Relaxed structures from a DFT study of the aqueous cleavage of the Si-H bond of SiH(SiH3)2-H (a cluster model of silicon) by HCl; 3 further explicit waters, its parts already together

They can include metastable forms and fragments. Learned potentials proposed many of the starting structures.

The reactants' complex (1 Cl, 15 H, 3 O and 3 Si atoms, singlet), relaxed in B3LYP-D4 in a continuum of water:
22
pbc="F F F"
Si 1.078 0.459 2.592
Si 1.286 1.307 0.414
Si 2.474 -0.204 -0.936
H -0.047 1.585 -0.177
Cl -2.816 -0.029 1.579
O -2.624 1.065 -1.285
O -1.037 -2.017 0.072
O -1.021 -0.703 -2.054
H 0.197 1.306 3.437
H 2.427 0.42 3.221
H 0.544 -0.927 2.569
H 2.038 2.593 0.465
H 1.892 -1.567 -0.833
H 2.457 0.211 -2.364
H 3.89 -0.269 -0.485
H -2.733 0.802 -0.329
H -1.694 0.072 -1.808
H -2.193 1.935 -1.262
H -1.573 -1.416 0.661
H -0.163 -2.084 0.49
H -0.974 -1.31 -1.189
H -1.406 -1.228 -2.778

The products' complex (1 Cl, 15 H, 3 O and 3 Si atoms, singlet), relaxed in B3LYP-D4 in a continuum of water:
22
pbc="F F F"
Si -1.342 -1.074 1.299
Si 0.919 -0.579 0.956
Si 1.694 1.614 1.187
H -2.348 2.662 0.217
Cl 1.152 -0.742 3.396
O 0.851 -0.513 -0.977
O 0.23 -2.853 -2.005
O -0.68 1.363 -1.997
H -1.953 -0.077 2.214
H -1.487 -2.423 1.909
H -2.12 -1.065 0.027
H 1.878 -1.695 0.847
H 0.784 2.372 2.083
H 1.767 2.34 -0.113
H 3.055 1.613 1.784
H -1.802 2.337 0.638
H -0.154 2.069 -2.407
H 0.273 0.202 -1.39
H 0.617 -1.387 -1.421
H -0.733 -2.962 -2.068
H -1.157 1.801 -1.272
H 0.557 -3.001 -2.907
